Relaxed structures: R-3m RbSmO2(0001) on I-42d CuGaS2(101)

8 cells of RbSmO2(0001) on 3 of CuGaS2(101), with [1-100] along [11-1]; the film is strained by +4.1% and +1.4% in the plane and −1.2% along its normal. The learned potential PET-MAD placed the film on the substrate, for up to three pairs of terminations. DFT then relaxed up to 6 Å on each side of the interface, with the rest of the substrate held and the rest of the film rigid, and the same atoms of each slab alone.

The interface (30 Cu, 30 Ga, 48 O, 24 Rb, 60 S and 24 Sm atoms), relaxed in r2SCAN+rVV10:
216
Lattice="-2.6528 5.8653 0 -13.2638 -5.8653 0 0 0 57.6" pbc="T T F"
S -12.258 1.563 6.855
S -6.952 1.563 6.855
S -1.647 1.563 6.855
Cu -13.337 -5.598 7.409
Cu -10.684 0.267 7.409
Cu -5.378 0.267 7.409
Cu -13.569 -3.011 8.061
Cu -8.263 -3.011 8.061
Cu -5.611 2.854 8.061
S -14.495 -0.915 8.361
S -9.19 -0.915 8.361
S -3.884 -0.915 8.361
Ga -13.179 0.956 8.812
Ga -7.873 0.956 8.812
Ga -2.568 0.956 8.812
S -11.903 -3.18 9.518
S -9.251 2.685 9.518
S -3.945 2.685 9.518
Ga -10.619 -1.379 10.107
Ga -5.313 -1.379 10.107
Ga -2.66 4.486 10.107
S -11.946 0.38 10.692
S -6.64 0.38 10.692
S -1.335 0.38 10.692
Cu -13.263 -3.727 11.269
Cu -10.61 2.138 11.269
Cu -5.305 2.138 11.269
S -14.588 -1.967 11.868
S -9.282 -1.967 11.868
S -6.629 3.899 11.868
Cu -13.264 -0.2 12.46
Cu -7.958 -0.2 12.46
Cu -2.653 -0.2 12.46
S -11.937 -4.301 13.049
S -9.285 1.565 13.049
S -3.979 1.565 13.049
Ga -10.611 -2.533 13.643
Ga -7.958 3.332 13.643
Ga -2.653 3.332 13.643
S -11.94 -0.767 14.234
S -6.634 -0.767 14.234
S -3.982 5.098 14.234
Ga -13.264 -4.866 14.826
Ga -10.611 0.999 14.826
Ga -5.306 0.999 14.826
S -9.285 -3.099 15.419
S -6.632 2.767 15.419
S -1.326 2.767 15.419
Cu -13.264 -1.333 16.009
Cu -7.958 -1.333 16.009
Cu -5.306 4.532 16.009
S -14.588 0.433 16.6
S -9.282 0.433 16.6
S -3.977 0.433 16.6
Cu -10.611 -3.666 17.192
Cu -7.958 2.199 17.192
Cu -2.653 2.199 17.192
S -11.937 -1.901 17.781
S -6.632 -1.901 17.781
S -3.979 3.964 17.781
Ga -10.611 -0.134 18.375
Ga -5.306 -0.134 18.375
Ga -2.653 5.732 18.375
S -11.94 1.633 18.966
S -6.634 1.633 18.966
S -1.329 1.633 18.966
Ga -13.264 -2.466 19.558
Ga -7.958 -2.466 19.558
Ga -5.306 3.399 19.558
S -14.59 -0.699 20.151
S -9.285 -0.699 20.151
S -3.979 -0.699 20.151
Cu -13.264 1.066 20.741
Cu -7.958 1.066 20.741
Cu -2.653 1.066 20.741
S -11.935 -3.033 21.332
S -9.282 2.832 21.332
S -3.977 2.832 21.332
Cu -10.611 -1.267 21.924
Cu -5.306 -1.267 21.924
Cu -2.653 4.599 21.924
S -11.937 0.499 22.513
S -6.632 0.499 22.513
S -1.326 0.499 22.513
Ga -13.264 -3.599 23.106
Ga -10.611 2.266 23.106
Ga -5.306 2.266 23.106
S -14.593 -1.833 23.698
S -9.287 -1.833 23.698
S -6.634 4.032 23.698
Ga -13.24 -0.081 24.287
Ga -7.935 -0.078 24.3
Ga -2.638 -0.08 24.283
S -11.912 -4.178 24.868
S -9.263 1.695 24.874
S -3.971 1.68 24.869
Cu -10.615 -2.399 25.513
Cu -2.683 3.461 25.526
Cu -7.974 3.477 25.555
S -11.909 -0.592 26.07
S -6.633 -0.586 26.11
S -3.987 5.262 26.074
Cu -13.12 -4.8 26.715
Cu -10.452 1.123 26.753
Cu -5.152 1.125 26.757
S -14.457 -3.006 27.137
S -9.167 -2.966 27.176
S -6.509 2.9 27.209
Ga -13.261 -1.155 27.844
Ga -2.648 -1.107 27.921
Ga -7.947 -1.118 27.953
Ga -3.15 2.52 28.188
Ga -11.013 -3.423 28.327
Ga -8.465 2.541 28.267
S -14.628 0.469 28.598
S -9.34 0.505 28.659
S -4.025 0.513 28.653
S -11.959 -1.857 29.525
S -3.858 4.137 29.514
S -6.64 -1.799 29.631
Rb -14.37 -1.878 32.187
Rb -11.019 -0.324 32.242
Rb -7.699 0.982 32.209
Rb -4.397 2.353 32.25
O -13.141 -0.154 34.026
O -9.804 1.311 34.043
O -6.505 2.745 34.037
O -3.191 4.216 34.036
O -10.225 -2.188 34.147
O -13.55 -3.673 34.15
O -6.905 -0.735 34.162
O -3.589 0.706 34.192
Sm -15.295 0.204 35.092
Sm -11.982 1.681 35.109
Sm -8.656 3.135 35.095
Sm -5.336 4.587 35.098
Sm -12.295 -2.025 35.244
Sm -8.975 -0.562 35.272
Sm -5.658 0.892 35.289
Sm -2.338 2.364 35.268
O -11.388 -4.017 36.296
O -8.075 -2.555 36.306
O -4.755 -1.102 36.315
O -1.43 0.369 36.306
O -14.403 -1.747 36.381
O -11.092 -0.284 36.384
O -7.773 1.178 36.398
O -4.457 2.648 36.392
Rb -13.505 -3.739 38.392
Rb -10.189 -2.273 38.392
Rb -6.873 -0.806 38.392
Rb -13.173 -0.073 38.392
Rb -3.557 0.66 38.392
Rb -9.857 1.393 38.392
Rb -6.541 2.859 38.392
Rb -3.225 4.326 38.392
O -12.29 -2.021 40.45
O -8.974 -0.554 40.45
O -15.274 0.179 40.45
O -5.658 0.912 40.45
O -11.958 1.645 40.45
O -2.342 2.378 40.45
O -8.642 3.112 40.45
O -5.327 4.578 40.45
Sm -11.404 -3.984 41.604
Sm -8.088 -2.518 41.604
Sm -14.388 -1.784 41.604
Sm -4.772 -1.051 41.604
Sm -11.072 -0.318 41.604
Sm -1.456 0.415 41.604
Sm -7.756 1.148 41.604
Sm -4.441 2.615 41.604
O -13.503 -3.748 42.759
O -10.187 -2.282 42.759
O -6.871 -0.816 42.759
O -13.171 -0.083 42.759
O -3.555 0.65 42.759
O -9.855 1.384 42.759
O -6.539 2.85 42.759
O -3.223 4.316 42.759
Rb -12.289 -2.029 44.817
Rb -8.973 -0.562 44.817
Rb -15.273 0.171 44.817
Rb -5.657 0.904 44.817
Rb -11.957 1.637 44.817
Rb -2.341 2.37 44.817
Rb -8.641 3.104 44.817
Rb -5.325 4.57 44.817
O -14.383 -1.792 46.828
O -11.067 -0.326 46.828
O -7.751 1.141 46.828
O -4.435 2.607 46.828
O -11.426 -3.929 46.889
O -8.11 -2.462 46.889
O -4.794 -0.996 46.889
O -1.478 0.47 46.889
Sm -13.179 -0.054 47.887
Sm -9.863 1.413 47.887
Sm -6.547 2.879 47.887
Sm -3.231 4.345 47.887
Sm -13.486 -3.765 48.03
Sm -10.17 -2.299 48.03
Sm -6.854 -0.832 48.03
Sm -3.538 0.634 48.03
O -15.249 0.125 48.945
O -11.933 1.592 48.945
O -8.617 3.058 48.945
O -5.301 4.524 48.945
O -12.329 -1.943 49.075
O -9.013 -0.476 49.075
O -5.697 0.99 49.075
O -2.381 2.456 49.075
Rb -14.455 -1.634 50.852
Rb -11.138 -0.167 50.852
Rb -7.823 1.299 50.852
Rb -4.507 2.765 50.852

The strained slab of R-3m RbSmO2(0001) alone (48 O, 24 Rb and 24 Sm atoms), relaxed in r2SCAN+rVV10:
96
Lattice="-2.6528 5.8653 0 -13.2638 -5.8653 0 0 0 32" pbc="T T F"
Rb -14.33 -1.916 6.704
Rb -11.013 -0.449 6.704
Rb -7.698 1.018 6.704
Rb -4.382 2.483 6.704
O -13.129 -0.164 8.397
O -9.813 1.302 8.397
O -6.497 2.769 8.398
O -3.181 4.235 8.397
O -13.542 -3.663 8.546
O -10.226 -2.197 8.547
O -6.91 -0.73 8.546
O -3.594 0.735 8.547
Sm -15.294 0.215 9.505
Sm -11.979 1.681 9.505
Sm -8.662 3.148 9.505
Sm -5.346 4.614 9.505
Sm -12.288 -2.023 9.686
Sm -8.972 -0.557 9.686
Sm -5.656 0.909 9.686
Sm -2.34 2.375 9.686
O -11.385 -4.018 10.697
O -8.068 -2.55 10.697
O -4.753 -1.084 10.697
O -1.437 0.382 10.697
O -14.409 -1.729 10.77
O -11.094 -0.262 10.77
O -7.777 1.204 10.771
O -4.462 2.671 10.77
Rb -13.508 -3.718 12.79
Rb -10.192 -2.252 12.79
Rb -6.876 -0.785 12.79
Rb -13.176 -0.052 12.79
Rb -3.56 0.681 12.79
Rb -9.86 1.414 12.79
Rb -6.544 2.88 12.79
Rb -3.228 4.347 12.79
O -12.293 -2 14.848
O -8.977 -0.533 14.848
O -15.277 0.2 14.848
O -5.661 0.933 14.848
O -11.961 1.666 14.848
O -2.345 2.399 14.848
O -8.645 3.133 14.848
O -5.329 4.599 14.848
Sm -11.407 -3.963 16.002
Sm -8.091 -2.497 16.002
Sm -14.391 -1.763 16.002
Sm -4.775 -1.03 16.002
Sm -11.075 -0.297 16.002
Sm -1.459 0.436 16.002
Sm -7.759 1.169 16.002
Sm -4.443 2.636 16.002
O -13.505 -3.727 17.157
O -10.189 -2.261 17.157
O -6.873 -0.795 17.157
O -13.174 -0.062 17.157
O -3.558 0.671 17.157
O -9.858 1.405 17.157
O -6.542 2.871 17.157
O -3.226 4.337 17.157
Rb -12.292 -2.007 19.215
Rb -8.976 -0.541 19.215
Rb -15.276 0.192 19.215
Rb -5.66 0.925 19.215
Rb -11.96 1.658 19.215
Rb -2.344 2.392 19.215
Rb -8.644 3.125 19.215
Rb -5.328 4.591 19.215
O -14.386 -1.771 21.226
O -11.07 -0.305 21.226
O -7.754 1.162 21.226
O -4.438 2.628 21.226
O -11.429 -3.908 21.287
O -8.113 -2.442 21.287
O -4.797 -0.975 21.287
O -1.481 0.491 21.287
Sm -13.182 -0.033 22.285
Sm -9.866 1.434 22.285
Sm -6.55 2.9 22.285
Sm -3.234 4.366 22.285
Sm -13.488 -3.744 22.428
Sm -10.172 -2.278 22.428
Sm -6.857 -0.811 22.428
Sm -3.541 0.655 22.428
O -15.252 0.146 23.343
O -11.936 1.613 23.343
O -8.62 3.079 23.343
O -5.304 4.545 23.343
O -12.331 -1.921 23.473
O -9.015 -0.455 23.473
O -5.699 1.011 23.473
O -2.384 2.477 23.473
Rb -14.457 -1.612 25.25
Rb -11.141 -0.146 25.25
Rb -7.825 1.32 25.25
Rb -4.509 2.787 25.25

The interface (30 Cu, 30 Ga, 48 O, 24 Rb, 60 S and 24 Sm atoms), relaxed in r2SCAN+rVV10:
216
Lattice="-2.6528 5.8653 0 -13.2638 -5.8653 0 0 0 57.6" pbc="T T F"
S -14.59 -0.834 6.824
S -9.284 -0.834 6.824
S -3.979 -0.834 6.824
S -11.998 -3.13 7.811
S -9.345 2.735 7.811
S -4.04 2.735 7.811
Ga -13.644 0.771 7.949
Ga -8.339 0.771 7.949
Ga -3.034 0.771 7.949
Ga -10.619 -1.472 8.503
Ga -5.313 -1.472 8.503
Ga -2.661 4.394 8.503
S -11.863 0.371 9.232
S -6.557 0.371 9.232
S -1.252 0.371 9.232
Cu -13.165 -3.69 9.692
Cu -10.512 2.175 9.692
Cu -5.207 2.175 9.692
S -14.603 -1.992 10.334
S -9.297 -1.992 10.334
S -6.644 3.873 10.334
Cu -13.297 -0.219 10.915
Cu -7.991 -0.219 10.915
Cu -2.686 -0.22 10.915
S -11.937 -4.296 11.526
S -9.284 1.569 11.526
S -3.979 1.569 11.526
Ga -10.611 -2.533 12.116
Ga -7.958 3.332 12.116
Ga -2.653 3.332 12.116
S -11.94 -0.767 12.707
S -6.634 -0.767 12.707
S -3.982 5.098 12.707
Ga -13.264 -4.866 13.299
Ga -10.611 0.999 13.299
Ga -5.306 0.999 13.299
S -9.285 -3.099 13.892
S -6.632 2.767 13.892
S -1.326 2.767 13.892
Cu -13.264 -1.333 14.482
Cu -7.958 -1.333 14.482
Cu -5.306 4.532 14.482
S -14.588 0.433 15.073
S -9.282 0.433 15.073
S -3.977 0.433 15.073
Cu -10.611 -3.666 15.665
Cu -7.958 2.199 15.665
Cu -2.653 2.199 15.665
S -11.937 -1.901 16.254
S -6.632 -1.901 16.254
S -3.979 3.964 16.254
Ga -10.611 -0.134 16.848
Ga -5.306 -0.134 16.848
Ga -2.653 5.732 16.848
S -11.94 1.633 17.439
S -6.634 1.633 17.439
S -1.329 1.633 17.439
Ga -13.264 -2.466 18.03
Ga -7.958 -2.466 18.03
Ga -5.306 3.399 18.03
S -14.59 -0.699 18.624
S -9.285 -0.699 18.624
S -3.979 -0.699 18.624
Cu -13.264 1.066 19.213
Cu -7.958 1.066 19.213
Cu -2.653 1.066 19.213
S -11.935 -3.033 19.805
S -9.282 2.832 19.805
S -3.977 2.832 19.805
Cu -10.611 -1.267 20.396
Cu -5.306 -1.267 20.396
Cu -2.653 4.599 20.396
S -11.937 0.499 20.986
S -6.632 0.499 20.986
S -1.326 0.499 20.986
Ga -13.264 -3.599 21.579
Ga -10.611 2.266 21.579
Ga -5.306 2.266 21.579
S -14.593 -1.833 22.171
S -9.287 -1.833 22.171
S -6.634 4.032 22.171
Ga -13.264 -0.067 22.762
Ga -7.958 -0.067 22.762
Ga -2.653 -0.067 22.762
S -11.937 -4.165 23.356
S -9.285 1.701 23.356
S -3.979 1.701 23.356
Cu -10.611 -2.4 23.945
Cu -7.958 3.466 23.945
Cu -2.653 3.466 23.945
S -11.929 -0.629 24.54
S -6.612 -0.624 24.536
S -3.979 5.23 24.541
Cu -13.276 -4.73 25.118
Cu -10.588 1.124 25.145
Cu -5.288 1.141 25.147
S -9.274 -2.972 25.696
S -6.633 2.895 25.728
S -1.343 2.889 25.721
Ga -13.279 -1.215 26.283
Ga -7.938 -1.216 26.292
Ga -5.308 4.656 26.307
S -14.593 0.574 26.881
S -9.222 0.589 26.899
S -3.953 0.591 26.923
Ga -10.559 -3.554 27.508
Ga -7.833 2.307 27.61
Ga -2.561 2.319 27.597
S -11.86 -1.712 28.051
S -6.53 -1.711 28.082
S -3.901 4.164 28.098
Cu -10.881 0.341 28.311
Cu -5.59 0.378 28.392
Cu -0.299 0.391 28.371
Cu -8.039 -2.918 28.972
Cu -13.319 -2.863 29.088
Cu -5.355 2.966 29.1
S -9.63 -4.231 29.447
S -6.946 1.667 29.597
S -1.641 1.7 29.573
Rb -11.732 -4.748 32.279
Rb -5.121 -1.806 32.275
Rb -1.776 -0.427 32.28
Rb -8.392 -3.267 32.368
O -13.845 -4.487 34.055
O -10.526 -3.011 34.074
O -7.207 -1.537 34.085
O -3.897 -0.085 34.053
O -13.587 -0.653 34.191
O -10.271 0.818 34.218
O -6.962 2.288 34.192
O -3.638 3.74 34.198
Sm -12.69 -2.644 35.139
Sm -6.05 0.293 35.145
Sm -2.734 1.75 35.13
Sm -9.368 -1.177 35.164
Sm -15.653 -0.483 35.309
Sm -12.34 0.982 35.32
Sm -9.013 2.455 35.328
Sm -5.703 3.917 35.312
O -14.748 -2.472 36.338
O -4.8 1.93 36.341
O -11.806 -4.593 36.421
O -8.485 -3.122 36.433
O -5.162 -1.651 36.428
O -11.441 -1.006 36.352
O -1.853 -0.189 36.415
O -8.112 0.469 36.356
Rb -13.883 -4.383 38.436
Rb -10.567 -2.916 38.436
Rb -7.251 -1.45 38.436
Rb -13.551 -0.717 38.436
Rb -3.935 0.016 38.436
Rb -10.235 0.75 38.436
Rb -6.919 2.216 38.436
Rb -3.603 3.682 38.436
O -12.668 -2.664 40.494
O -9.352 -1.198 40.494
O -15.652 -0.465 40.494
O -6.036 0.269 40.494
O -12.336 1.002 40.494
O -2.72 1.735 40.494
O -9.02 2.468 40.494
O -5.704 3.934 40.494
Sm -11.782 -4.627 41.648
Sm -8.466 -3.161 41.648
Sm -14.766 -2.428 41.648
Sm -5.15 -1.695 41.648
Sm -11.45 -0.961 41.648
Sm -1.834 -0.228 41.648
Sm -8.134 0.505 41.648
Sm -4.818 1.971 41.648
O -13.88 -4.392 42.803
O -10.564 -2.926 42.803
O -7.249 -1.459 42.803
O -13.549 -0.726 42.803
O -3.933 0.007 42.803
O -10.233 0.74 42.803
O -6.917 2.206 42.803
O -3.601 3.673 42.803
Rb -12.667 -2.672 44.861
Rb -9.351 -1.206 44.861
Rb -15.651 -0.472 44.861
Rb -6.035 0.261 44.861
Rb -12.335 0.994 44.861
Rb -2.719 1.727 44.861
Rb -9.019 2.46 44.861
Rb -5.703 3.927 44.861
O -11.777 -4.635 46.872
O -8.461 -3.169 46.872
O -14.789 -2.373 46.933
O -5.145 -1.702 46.872
O -11.473 -0.906 46.933
O -1.829 -0.236 46.872
O -8.157 0.56 46.933
O -4.841 2.026 46.933
Sm -13.888 -4.363 47.931
Sm -10.572 -2.897 47.931
Sm -7.256 -1.43 47.931
Sm -3.94 0.036 47.931
Sm -13.532 -0.743 48.074
Sm -10.216 0.724 48.074
Sm -6.9 2.19 48.074
Sm -3.584 3.656 48.074
O -12.643 -2.717 48.989
O -9.327 -1.251 48.989
O -6.011 0.215 48.989
O -2.695 1.682 48.989
O -15.691 -0.386 49.119
O -12.375 1.08 49.119
O -9.059 2.546 49.119
O -5.743 4.013 49.119
Rb -11.848 -4.476 50.896
Rb -8.532 -3.01 50.896
Rb -5.216 -1.544 50.896
Rb -1.9 -0.077 50.896
